Relaxed point defects in Zn2TiO4 (P4322)

Each is one defect in a periodic cell, named by the atoms that it adds and removes. Nearby atoms may have rearranged, and its site needn't be the most stable one. Unless it was free, the lattice is the bulk crystal's, which may come from another functional.

One Ti vacancy (O64Ti15Zn32, charge +2), loosely relaxed in r2SCAN:
111
Lattice="6 6 -8.379 6 -6 -8.379 -6 6 -8.379" pbc="T T T"
Ti 3.029 4.529 -20.967
Zn 5.996 4.536 -20.993
O 4.418 5.85 -20.944
O 4.423 3.092 -20.774
O 3.119 4.35 -18.964
O 5.728 1.559 -18.853
O 5.964 4.512 -18.87
Zn 4.516 6.058 -18.897
O 9.05 1.606 -18.707
Ti 4.708 3.215 -18.733
O 3.09 7.62 -18.717
Zn 1.56 10.311 -17.945
Zn 1.504 4.496 -17.839
O 4.549 2.993 -16.936
O 7.491 0.191 -16.765
O 2.999 0.772 -16.847
Ti 8.963 1.432 -16.766
O 1.588 6.148 -16.766
O 4.432 6.15 -16.782
Ti 3 7.396 -16.755
O 1.862 -0.005 -16.73
O 10.426 0.188 -16.75
Zn 5.914 1.539 -16.726
Zn -0.002 1.566 -16.736
O 7.588 2.929 -16.606
O 1.453 2.988 -16.634
O 1.61 8.899 -16.626
Zn 4.492 4.496 -15.706
O 8.875 1.578 -14.794
Ti 1.526 3.005 -14.819
O 2.898 7.594 -14.808
O 0.131 1.59 -14.707
O 6.101 1.588 -14.667
Ti 7.421 2.999 -14.669
O 6.155 4.419 -14.651
Zn 1.41 6.002 -14.658
O 0.127 7.627 -14.676
Ti 1.434 8.992 -14.669
O 0.208 10.487 -14.717
Zn 7.453 0.023 -14.64
Zn 1.476 0.067 -14.569
O 2.806 1.544 -14.603
O 0.145 4.425 -14.625
O 2.918 -1.608 -14.496
O 8.92 -1.592 -14.525
O 2.917 4.414 -14.535
Zn -1.503 1.507 -13.654
Zn 4.461 1.525 -13.611
Zn -1.517 7.536 -13.591
Zn 4.444 7.498 -13.61
O 7.591 -2.895 -12.703
O 1.592 3.125 -12.699
O 7.596 3.101 -12.695
O 1.566 9.099 -12.705
Ti 3.015 -1.447 -12.564
Zn 6.01 -1.436 -12.559
O 1.59 -0.144 -12.557
O 4.416 -0.149 -12.561
Zn 0.019 4.468 -12.612
Zn 5.979 4.513 -12.58
Ti 2.969 4.58 -12.564
O -1.562 5.844 -12.588
O 1.584 5.877 -12.562
O 4.427 5.856 -12.554
O 7.613 -0.164 -12.549
O 4.404 -2.922 -12.417
O -1.602 3.079 -12.438
O 4.401 3.103 -12.417
Zn 1.535 1.544 -11.536
Zn 7.517 1.498 -11.538
Zn 1.462 7.528 -11.508
O 3.094 -1.58 -10.603
O 3.109 4.431 -10.6
O -2.841 4.461 -10.628
Zn -1.329 5.933 -10.575
O 5.834 -1.582 -10.484
Zn 4.55 0.029 -10.492
O -0.128 1.591 -10.489
O 5.867 1.61 -10.475
Ti -1.406 2.977 -10.47
Ti 4.56 3.008 -10.477
O -0.099 4.382 -10.491
O 5.871 4.429 -10.467
Zn 4.521 6.005 -10.458
O 5.84 -4.418 -10.413
Ti 4.515 -2.961 -10.444
O 3.102 1.604 -10.327
Zn 1.588 -1.471 -9.362
Zn 1.543 4.508 -9.416
O 4.354 -3.069 -8.515
O -1.564 2.891 -8.522
O 4.415 2.924 -8.507
O -1.823 5.998 -8.514
O 4.423 0.148 -8.378
O 1.599 0.179 -8.35
Zn 0.018 1.447 -8.38
Ti 3.047 1.448 -8.363
Zn 6.012 1.47 -8.401
O 1.588 2.922 -8.243
Zn 4.524 -1.509 -7.315
Zn 4.506 4.51 -7.342
Zn -1.525 4.336 -7.235
O 2.911 1.61 -6.413
Zn 1.466 0.001 -6.292
Ti 1.444 3.009 -6.33
O 0.15 4.44 -6.285
O 2.915 -1.598 -6.152
O 0.149 1.609 -6.236
Ti 3.016 -1.475 -4.233
O 1.597 -0.157 -4.19
Zn 1.092 1.5 -3.446

One Ti vacancy (O64Ti15Zn32, charge +4), loosely relaxed in r2SCAN:
111
Lattice="6 6 -8.379 6 -6 -8.379 -6 6 -8.379" pbc="T T T"
Zn 6.019 4.652 -21.092
O 7.521 3.099 -21.044
O 4.431 5.857 -20.987
O 4.443 3.078 -20.811
Ti 4.659 3.192 -18.962
O 3.127 4.397 -19.01
Zn 4.515 6.035 -18.903
O 5.924 4.43 -18.827
O 5.618 1.535 -18.719
O 9.047 1.599 -18.713
O 3.099 7.589 -18.724
Zn 1.502 4.668 -17.938
Zn 1.58 10.328 -17.914
O 2.875 2.316 -17.25
O 4.171 2.908 -16.914
O 7.462 0.151 -16.782
Ti 8.912 1.402 -16.786
O 4.413 6.121 -16.788
O 1.579 6.181 -16.76
Ti 3.026 7.448 -16.754
O 10.378 0.167 -16.742
Zn 5.889 1.497 -16.719
O 1.828 3.062 -16.708
Zn 0.015 7.497 -16.742
O 7.512 2.886 -16.64
O 1.616 8.889 -16.622
Zn 4.436 4.594 -15.602
Zn 1.671 0.013 -14.753
O 0.221 1.548 -14.803
O 8.852 1.571 -14.813
O 2.898 7.57 -14.801
O 0.267 10.495 -14.771
Zn 7.421 0.003 -14.678
O 6.064 1.57 -14.731
Ti 7.415 2.983 -14.674
O 0.195 4.344 -14.699
O 6.113 4.394 -14.674
Zn 1.415 5.953 -14.682
O 0.147 7.596 -14.655
O 2.874 1.579 -14.585
Ti 1.447 8.968 -14.595
Ti 1.627 2.911 -14.49
O 2.904 4.432 -14.443
Zn -1.482 1.501 -13.729
Zn 4.503 1.513 -13.552
Zn -1.522 7.489 -13.632
Zn 4.44 7.511 -13.6
O 7.614 -2.907 -12.69
O 7.565 3.081 -12.731
Zn 5.984 -1.476 -12.557
Ti 8.978 -1.397 -12.647
O 1.615 -0.142 -12.555
O 7.587 -0.148 -12.561
O 1.584 3.117 -12.62
Zn -0.019 4.53 -12.642
Zn 5.978 4.503 -12.569
O -1.606 5.856 -12.557
Ti 3.001 -1.412 -12.533
O 4.425 -0.161 -12.523
O -1.578 3.061 -12.5
Ti 2.982 4.669 -12.459
O 1.548 5.885 -12.521
O 4.435 5.885 -12.501
O 4.416 -2.948 -12.378
O 4.416 3.123 -12.392
Zn 1.562 1.494 -11.487
Zn 7.527 1.524 -11.531
Zn 1.416 7.53 -11.466
O -2.878 4.363 -10.695
O 3.107 -1.583 -10.569
Ti -1.402 2.946 -10.566
O 3.112 4.428 -10.556
O 5.841 -1.6 -10.468
O -0.13 1.549 -10.498
O 5.883 1.603 -10.457
Ti 4.585 2.99 -10.473
O -0.139 4.367 -10.48
Zn -1.433 5.871 -10.481
Ti 4.493 -2.974 -10.442
Zn 4.569 0.015 -10.449
O 5.89 4.425 -10.423
Zn 4.574 5.995 -10.4
O 5.898 -4.417 -10.313
O 3.124 1.603 -10.311
Zn 1.582 -1.49 -9.353
Zn 1.51 4.462 -9.413
O 4.333 -3.078 -8.496
O -1.541 2.853 -8.535
O 4.43 2.903 -8.482
O -2.141 5.781 -8.473
O 1.585 0.174 -8.363
O 4.437 0.156 -8.35
Zn 0.009 1.434 -8.403
Ti 3.05 1.456 -8.357
O -3.528 5.849 -8.44
Zn 5.89 -4.389 -8.317
O 1.581 2.892 -8.235
Zn 4.526 -1.512 -7.302
Zn 4.534 4.503 -7.339
Zn -1.49 4.287 -7.228
O 2.898 1.591 -6.406
Zn 1.436 -0.024 -6.312
Ti 1.435 2.96 -6.308
O 0.158 4.415 -6.261
O 2.88 -1.606 -6.185
O 0.132 1.587 -6.243
O 2.92 4.401 -6.161
O -3.048 4.342 -6.073
Ti 2.995 -1.461 -4.251
O 1.562 -0.168 -4.199
Zn 1.114 1.494 -3.393

One Ti vacancy (O64Ti15Zn32, charge -3, atomic moments summing to 0.9 μB), loosely relaxed in r2SCAN:
111
Lattice="6 6 -8.379 6 -6 -8.379 -6 6 -8.379" pbc="T T T"
Ti 3.068 4.543 -20.971
Zn 6.004 4.557 -20.961
O 4.385 5.894 -21.004
O 4.419 3.158 -20.895
O 3.073 4.447 -19.026
O 5.854 4.449 -18.963
O 3.135 1.639 -18.948
Zn 4.556 5.965 -18.862
O 5.847 1.585 -18.845
O 9.093 1.602 -18.711
Ti 4.455 2.915 -18.745
O 3.094 7.556 -18.72
Zn 7.432 4.452 -17.853
Zn 1.525 4.485 -17.832
Zn 1.534 10.445 -17.805
O 4.587 3.059 -16.933
O 7.57 0.166 -16.753
O 10.438 0.166 -16.768
Zn 0.201 1.446 -16.823
Ti 9.003 1.441 -16.762
O 1.58 6.148 -16.775
Ti 3.001 7.412 -16.762
O 1.51 -0.017 -16.714
Zn 5.803 1.451 -16.699
O 4.424 6.15 -16.748
Zn -0.006 7.446 -16.747
O 7.604 2.916 -16.619
O 1.419 3.054 -16.59
O 1.593 8.871 -16.61
Zn 4.48 4.489 -15.689
Zn 1.652 0.052 -14.751
O 8.913 1.604 -14.812
Ti 1.551 2.913 -14.779
O 2.911 7.556 -14.802
Zn 7.467 0.001 -14.668
O 0.159 1.582 -14.678
O 6.15 1.589 -14.652
Ti 7.438 3.006 -14.695
O 6.162 4.423 -14.658
Zn 1.45 5.963 -14.666
O 0.175 10.403 -14.658
O 2.871 1.638 -14.576
O 0.15 4.447 -14.561
O 0.142 7.574 -14.648
Ti 1.429 8.987 -14.649
O 2.931 4.445 -14.498
Zn -1.474 1.538 -13.67
Zn 4.494 1.51 -13.6
Zn -1.522 7.52 -13.57
Zn 4.477 7.491 -13.598
O 7.576 3.08 -12.714
O 1.625 9.068 -12.709
Ti 3.006 -1.454 -12.563
Zn 6.024 -1.464 -12.568
O 1.621 -0.159 -12.585
O 4.433 -0.17 -12.562
O 7.58 -0.154 -12.606
O 1.587 3.157 -12.629
Ti 2.937 4.543 -12.552
Zn 5.979 4.537 -12.578
Zn 0.001 4.557 -12.563
O -1.616 5.841 -12.554
O 4.424 5.847 -12.537
O 1.62 5.894 -12.521
O 4.429 -2.92 -12.427
O -1.621 3.068 -12.434
O 4.423 3.094 -12.405
Zn 1.527 1.523 -11.572
Zn 7.527 1.488 -11.544
Zn 1.478 7.538 -11.474
O 3.081 -1.601 -10.609
O -2.931 4.355 -10.627
O 3.102 4.407 -10.565
O 5.856 -4.411 -10.49
O 5.842 -1.576 -10.485
Zn 4.533 -0.002 -10.478
O -0.137 1.575 -10.496
O 5.858 1.579 -10.471
Ti -1.423 2.989 -10.493
Ti 4.569 3.008 -10.474
O -0.168 4.401 -10.486
O 5.861 4.395 -10.463
Zn 4.537 6.001 -10.475
Ti 4.568 -2.995 -10.448
Zn -1.646 6.054 -10.393
O 3.095 1.573 -10.336
Zn 1.487 4.504 -9.423
O 4.402 -3.084 -8.525
O -1.59 2.872 -8.534
O 4.417 2.892 -8.503
O 1.592 0.124 -8.395
O 4.412 0.125 -8.369
Zn 0.01 1.446 -8.396
Ti 3.001 1.41 -8.381
O -1.5 5.983 -8.43
O 1.587 2.892 -8.262
Zn 4.574 -1.548 -7.292
Zn -1.529 4.444 -7.338
Zn 4.519 4.503 -7.341
O 2.91 1.571 -6.427
Zn 1.47 -0.002 -6.285
O 0.146 1.58 -6.294
Ti 1.436 3.008 -6.291
O 0.145 4.393 -6.301
O 2.924 -1.601 -6.155
O 2.904 4.407 -6.2
O -3.063 4.356 -6.136
O 1.583 3.094 -4.361
Ti 2.998 -1.456 -4.201
O 1.572 -0.169 -4.2
Zn 1.511 1.511 -3.162

One Ti vacancy (O64Ti15Zn32, charge -1, atomic moments summing to 0.9 μB), loosely relaxed in r2SCAN:
111
Lattice="6 6 -8.379 6 -6 -8.379 -6 6 -8.379" pbc="T T T"
Ti 3.07 4.569 -20.986
O 4.411 5.891 -20.978
O 4.412 3.154 -20.865
Zn 6.004 4.513 -20.909
O 3.132 1.584 -18.955
O 3.071 4.435 -19.009
O 5.837 4.402 -18.902
Zn 4.596 5.971 -18.858
O 5.821 1.528 -18.788
O 9.092 1.595 -18.708
Ti 4.364 2.929 -18.718
O 3.097 7.584 -18.716
Zn 1.53 10.271 -17.944
Zn 1.514 4.488 -17.812
Zn 7.444 4.498 -17.836
O 4.52 2.994 -16.899
O 7.54 0.188 -16.769
Ti 9 1.435 -16.759
Zn 5.999 1.663 -16.791
O 1.573 6.159 -16.762
O 4.425 6.159 -16.756
Ti 2.999 7.403 -16.758
O 10.46 0.188 -16.747
Zn 0.001 1.663 -16.726
Zn -0.008 7.486 -16.732
O 7.624 2.94 -16.625
O 1.484 2.991 -16.621
O 1.598 8.901 -16.602
Zn 4.484 4.489 -15.706
O 8.908 1.596 -14.81
Ti 1.637 2.929 -14.802
O 2.901 7.583 -14.801
Zn 7.454 0.013 -14.678
O 0.179 1.528 -14.73
O 6.119 1.582 -14.73
Ti 7.442 3.001 -14.666
O 6.154 4.415 -14.669
Zn 1.402 5.97 -14.66
O 0.223 10.465 -14.694
Zn 1.582 0.059 -14.617
O 2.869 1.583 -14.568
O 0.162 4.401 -14.617
O 0.129 7.608 -14.644
Ti 1.434 8.992 -14.613
O 2.927 4.435 -14.51
O 2.926 -1.633 -14.445
Zn -1.454 1.52 -13.683
Zn 4.509 1.515 -13.6
Zn -1.54 7.544 -13.581
Zn 4.464 7.485 -13.595
O 7.573 3.073 -12.728
O 1.587 3.152 -12.655
O 1.595 9.065 -12.681
Zn 6.027 -1.447 -12.55
O 7.585 -0.145 -12.605
Zn -0.005 4.512 -12.609
Zn 5.972 4.552 -12.588
O -1.599 5.833 -12.631
Ti 3.002 -1.428 -12.511
O 1.599 -0.167 -12.508
O 4.431 -0.159 -12.533
O -1.596 3.065 -12.457
Ti 2.929 4.568 -12.532
O 1.588 5.89 -12.54
O 4.414 5.854 -12.533
O 4.426 -2.928 -12.41
O 4.429 3.108 -12.401
Zn 1.538 1.544 -11.558
Zn 7.534 1.485 -11.543
Zn 1.453 7.519 -11.456
O -2.927 4.368 -10.694
O 3.098 -1.602 -10.579
O 3.093 4.421 -10.576
Ti 4.558 -3 -10.472
O 5.844 -1.584 -10.469
O -0.131 1.609 -10.495
O 5.877 1.613 -10.46
Ti -1.436 2.992 -10.526
Ti 4.558 3.001 -10.475
Zn 4.544 6.014 -10.46
Zn -1.582 6.059 -10.522
O 5.881 -4.417 -10.408
Zn 4.567 0.01 -10.448
O 5.857 4.433 -10.446
O -0.224 4.466 -10.444
O 3.109 1.597 -10.336
Zn 1.47 4.517 -9.433
O 4.375 -3.061 -8.513
O -1.6 2.9 -8.536
O 4.411 2.922 -8.497
O 1.584 0.162 -8.395
O 4.414 0.163 -8.364
Ti 2.999 1.449 -8.379
Zn 0.006 1.486 -8.406
O -3.668 5.8 -8.354
O -2.33 5.799 -8.407
O 1.587 2.922 -8.262
Zn 4.554 -1.502 -7.303
Zn 4.529 4.517 -7.327
Zn -1.531 4.271 -7.194
O 2.889 1.597 -6.423
Zn 1.43 0.01 -6.311
O 0.121 1.613 -6.299
Ti 1.44 3.001 -6.283
O 0.141 4.432 -6.312
O 2.901 -1.602 -6.18
O 2.906 4.421 -6.184
O 1.569 3.109 -4.358
Ti 2.997 -1.427 -4.248
O 1.568 -0.158 -4.225
Zn 1.491 1.516 -3.16

One Ti vacancy (O64Ti15Zn32, charge +1, atomic moments summing to 0.9 μB), loosely relaxed in r2SCAN:
111
Lattice="6 6 -8.379 6 -6 -8.379 -6 6 -8.379" pbc="T T T"
Ti 3.033 4.516 -20.951
Zn 5.987 4.514 -20.97
O 4.418 5.839 -20.928
O 4.402 3.063 -20.763
O 3.094 4.371 -18.948
O 5.893 4.438 -18.858
Zn 4.556 6.042 -18.884
O 5.796 1.555 -18.8
O 9.056 1.607 -18.706
Ti 4.585 3.129 -18.695
O 3.101 7.621 -18.706
Zn 1.553 10.328 -17.949
Zn 1.489 4.511 -17.818
O 2.746 1.034 -17.26
O 4.565 2.98 -16.889
O 7.521 0.187 -16.753
O 10.432 0.171 -16.758
Ti 9.001 1.434 -16.753
Zn 6.035 1.63 -16.759
O 4.424 6.144 -16.774
O 1.578 6.167 -16.761
Ti 2.999 7.397 -16.753
Zn -0.016 1.605 -16.725
O 7.626 2.944 -16.599
O 1.448 3.023 -16.613
O 1.611 8.924 -16.63
Zn 4.493 4.497 -15.674
O 8.903 1.572 -14.792
O 2.93 7.637 -14.813
Zn 7.468 0.003 -14.651
O 0.147 1.566 -14.693
O 6.129 1.575 -14.692
Ti 1.618 2.919 -14.747
Zn 1.404 5.978 -14.667
O 0.145 7.62 -14.678
Ti 1.421 9.012 -14.669
O 0.193 10.475 -14.71
Zn 1.514 0.079 -14.61
O 2.859 1.568 -14.627
Ti 7.443 2.988 -14.644
O 0.165 4.402 -14.647
O 6.165 4.41 -14.646
O 2.888 -1.536 -14.521
O 2.921 4.427 -14.51
Zn -1.479 1.497 -13.635
Zn 4.488 1.506 -13.611
Zn -1.508 7.546 -13.62
Zn 4.462 7.468 -13.571
O 1.584 3.139 -12.671
O 7.602 3.08 -12.691
O -1.578 5.835 -12.658
O 1.572 9.103 -12.715
Zn 0.005 4.464 -12.642
Zn 5.971 4.539 -12.584
O 1.577 5.893 -12.56
Zn 6.019 -1.46 -12.539
Ti 2.981 -1.4 -12.523
O 1.57 -0.154 -12.515
O 4.419 -0.157 -12.548
O 7.613 -0.178 -12.547
Ti 2.934 4.578 -12.535
O 4.412 5.843 -12.533
O 4.386 -2.909 -12.438
O -1.593 3.07 -12.424
O 4.406 3.094 -12.416
Zn 1.536 1.547 -11.54
Zn 7.53 1.481 -11.524
Zn 1.47 7.539 -11.508
Zn -1.379 6.024 -10.686
O 3.086 -1.583 -10.597
O 3.093 4.416 -10.585
O -2.838 4.457 -10.622
O 5.82 -4.407 -10.461
Ti 4.528 -2.997 -10.486
O 5.835 -1.591 -10.482
Zn 4.564 0.006 -10.461
O -0.122 1.612 -10.474
O 5.869 1.597 -10.469
Ti -1.407 3.008 -10.476
Ti 4.564 2.998 -10.501
O 5.856 4.412 -10.473
O -0.154 4.456 -10.455
Zn 4.531 5.998 -10.458
O 3.1 1.589 -10.33
O -3.005 7.331 -10.27
Zn 1.54 -1.479 -9.392
Zn 1.512 4.506 -9.403
O -4.348 6.214 -8.698
O 4.378 -3.079 -8.52
O -1.568 2.902 -8.516
O 4.41 2.914 -8.507
O 4.418 0.149 -8.366
O 1.593 0.165 -8.356
Zn 0.022 1.445 -8.388
Ti 3.034 1.445 -8.39
Zn 5.998 1.493 -8.389
O 1.595 2.92 -8.227
Zn 4.54 -1.519 -7.308
Zn 4.503 4.502 -7.346
Zn -1.495 4.037 -7.008
O 2.907 1.587 -6.413
Zn 1.462 -0.006 -6.29
O 0.126 1.61 -6.267
Ti 1.478 2.957 -6.283
O 2.92 -1.617 -6.153
O 0.181 4.421 -6.246
O 2.929 4.392 -6.132
O 1.607 3.064 -4.308
Ti 3.004 -1.465 -4.231
O 1.591 -0.17 -4.202
Zn 1.382 1.476 -3.202

One Ti vacancy (O64Ti15Zn32, charge +3, atomic moments summing to 0.9 μB), loosely relaxed in r2SCAN:
111
Lattice="6 6 -8.379 6 -6 -8.379 -6 6 -8.379" pbc="T T T"
Zn 6.012 4.621 -21.07
O 7.522 3.089 -21.039
O 4.428 5.853 -20.987
O 4.419 3.074 -20.791
O 3.12 4.421 -19.015
Ti 4.618 3.19 -18.927
Zn 4.518 6.049 -18.898
O 5.911 4.424 -18.833
O 5.602 1.532 -18.713
O 9.05 1.595 -18.709
O 3.09 7.596 -18.726
Zn 1.545 10.247 -17.965
Zn 1.509 4.633 -17.913
O 3.03 2.319 -17.244
O 4.301 3.005 -16.874
O 7.484 0.169 -16.778
Ti 8.95 1.408 -16.766
O 4.421 6.146 -16.786
O 1.585 6.171 -16.761
Ti 3.004 7.433 -16.752
O 10.39 0.162 -16.736
Zn 5.962 1.573 -16.737
O 1.909 3.023 -16.738
Zn 0 7.48 -16.736
O 7.542 2.909 -16.638
O 1.611 8.897 -16.6
Zn 4.452 4.621 -15.596
O 0.225 1.548 -14.818
O 8.873 1.578 -14.806
O 2.894 7.57 -14.797
Zn 1.639 0.015 -14.71
Zn 7.417 0.008 -14.683
O 6.082 1.579 -14.731
Ti 7.429 2.987 -14.667
O 0.208 4.33 -14.725
O 6.131 4.404 -14.667
Zn 1.406 5.948 -14.681
O 0.236 10.473 -14.743
O 2.888 1.57 -14.589
O 0.132 7.587 -14.65
Ti 1.43 8.964 -14.614
Ti 1.664 2.901 -14.53
O 2.935 -1.66 -14.437
O 2.917 4.438 -14.444
Zn -1.456 1.511 -13.723
Zn 4.512 1.511 -13.554
Zn -1.531 7.5 -13.626
Zn 4.434 7.509 -13.601
O 7.596 -2.897 -12.69
Ti 8.973 -1.398 -12.653
O 7.576 3.085 -12.728
Zn -0.017 4.504 -12.662
Zn 5.983 -1.473 -12.563
O 7.582 -0.14 -12.572
O 1.585 3.11 -12.644
Zn 5.973 4.508 -12.57
O -1.594 5.858 -12.566
Ti 2.987 -1.419 -12.525
O 4.419 -0.167 -12.521
O 1.603 -0.148 -12.539
O -1.571 3.068 -12.493
Ti 2.977 4.649 -12.471
O 1.54 5.874 -12.518
O 4.424 5.882 -12.509
O 4.416 -2.95 -12.377
O 4.409 3.116 -12.395
Zn 1.559 1.505 -11.498
Zn 7.522 1.519 -11.533
Zn 1.422 7.521 -11.468
O -2.882 4.38 -10.693
O 3.102 -1.598 -10.568
O 3.097 4.423 -10.56
O 5.844 -1.603 -10.463
Zn 4.58 0.014 -10.453
O -0.132 1.565 -10.508
O 5.88 1.607 -10.458
Ti -1.405 2.957 -10.538
Ti 4.563 2.985 -10.474
O -0.148 4.384 -10.464
Zn -1.441 5.883 -10.496
Ti 4.497 -2.97 -10.442
O 5.861 4.426 -10.447
Zn 4.557 5.996 -10.409
O 5.9 -4.424 -10.321
O 3.116 1.593 -10.315
Zn 1.577 -1.476 -9.359
Zn 1.503 4.482 -9.408
O 4.354 -3.089 -8.498
O -1.569 2.879 -8.544
O 4.411 2.903 -8.493
O -2.26 5.785 -8.467
O 4.418 0.138 -8.361
O 1.581 0.175 -8.364
Ti 3.043 1.434 -8.361
Zn 0.007 1.453 -8.406
O -3.606 5.783 -8.405
Zn 5.924 -4.405 -8.334
O 1.577 2.906 -8.233
Zn 4.534 -1.521 -7.306
Zn 4.525 4.489 -7.344
Zn -1.516 4.257 -7.198
O 2.893 1.594 -6.407
Zn 1.436 -0.014 -6.314
Ti 1.434 2.975 -6.32
O 0.15 4.421 -6.271
O 2.891 -1.608 -6.177
O 0.128 1.599 -6.238
O 2.917 4.406 -6.165
Ti 3.008 -1.448 -4.25
O 1.572 -0.161 -4.205
Zn 1.103 1.497 -3.414

One Zn vacancy (O64Ti16Zn31), loosely relaxed in r2SCAN:
111
Lattice="6 6 -8.379 6 -6 -8.379 -6 6 -8.379" pbc="T T T"
Zn 4.361 7.479 -21.944
Ti 2.998 4.529 -20.914
Zn 6.003 4.509 -20.946
O 4.405 5.828 -20.918
O 4.413 3.085 -20.803
O 3.106 4.39 -18.978
O 5.91 1.581 -18.858
O 5.88 4.412 -18.85
Zn 4.564 6.001 -18.863
Ti 4.619 2.99 -18.808
O 3.127 1.562 -18.749
O 3.093 7.584 -18.722
O 9.193 1.462 -18.628
Zn 1.513 10.41 -17.853
Zn 1.521 4.495 -17.833
O 4.455 2.894 -16.906
O 4.449 0.167 -16.758
Ti 2.881 1.357 -16.847
O 4.436 6.16 -16.791
Ti 2.989 7.421 -16.769
O 7.711 0.163 -16.712
Zn 6.028 1.419 -16.745
Ti 9.068 1.614 -16.675
O 1.696 2.941 -16.658
O 1.59 6.127 -16.743
Zn -0.001 7.466 -16.728
O 7.581 2.914 -16.598
O 1.59 8.87 -16.629
O 10.671 0.416 -16.146
Zn 4.556 4.497 -15.794
O -0.461 1.08 -15.12
Zn 1.299 -0.006 -14.808
O 2.737 1.538 -14.791
Ti 1.673 3.173 -14.816
O 2.925 7.566 -14.808
Zn 7.459 0.003 -14.664
O 8.8 1.652 -14.723
O 0.158 4.331 -14.697
O 6.132 4.45 -14.654
O 0.146 7.566 -14.656
O 6.078 1.605 -14.636
Ti 7.364 2.992 -14.605
O 2.97 4.441 -14.576
Zn 1.429 6.026 -14.633
Ti 1.486 8.979 -14.64
O 0.155 10.324 -14.641
O 8.897 -1.598 -14.511
Zn 4.383 1.511 -13.64
Zn -1.504 7.518 -13.597
O 1.597 3.08 -12.784
O 1.537 -0.135 -12.659
O 7.551 3.108 -12.674
O 1.618 9.047 -12.687
Ti 2.979 -1.428 -12.565
Zn 5.97 -1.434 -12.581
O 7.581 -0.156 -12.565
O 4.382 -0.12 -12.564
Zn 0.003 4.469 -12.606
Ti -2.989 4.576 -12.579
Zn 5.974 4.552 -12.573
O -1.564 5.831 -12.578
O 1.579 5.838 -12.584
O 4.388 5.854 -12.578
O -1.579 3.065 -12.452
Ti 2.98 4.56 -12.463
O 4.404 -2.877 -12.429
O 4.38 3.092 -12.422
Zn 1.521 1.511 -11.574
Zn 7.515 1.499 -11.526
Zn 1.599 7.481 -11.476
O 5.892 -4.346 -10.59
O 3.065 -1.577 -10.636
O -2.887 4.387 -10.63
O 3.076 4.437 -10.594
O 5.86 -1.536 -10.475
Zn 4.501 -0.001 -10.462
O -0.127 1.595 -10.494
O 5.857 1.618 -10.458
Ti -1.419 2.998 -10.468
Ti 4.561 2.981 -10.457
O -0.123 4.403 -10.48
Zn -1.413 5.995 -10.469
Zn 4.684 6.102 -10.529
Ti 4.668 -3.007 -10.439
O 5.803 4.47 -10.447
O 3.084 1.621 -10.342
Zn 1.543 -1.507 -9.416
Zn 1.507 4.533 -9.375
O 4.297 -2.96 -8.547
O -1.591 2.911 -8.527
O 4.393 2.958 -8.512
O 1.594 0.162 -8.383
O 4.412 0.184 -8.378
Zn 0.004 1.482 -8.384
Ti 2.983 1.459 -8.356
O -4.31 6.019 -8.431
O 1.585 2.921 -8.237
Zn -1.548 4.507 -7.351
Zn 4.483 -1.471 -7.306
Zn 4.491 4.453 -7.251
O 2.914 1.599 -6.419
Zn 1.465 0.007 -6.279
O 0.15 1.59 -6.281
Ti 1.415 3.022 -6.274
O 0.13 4.421 -6.293
O -3.102 4.378 -6.151
O 2.893 -1.578 -6.136
Zn -1.51 1.542 -5.22
O 1.586 3.097 -4.329
O 1.589 -0.157 -4.181
Zn 1.562 1.514 -3.167
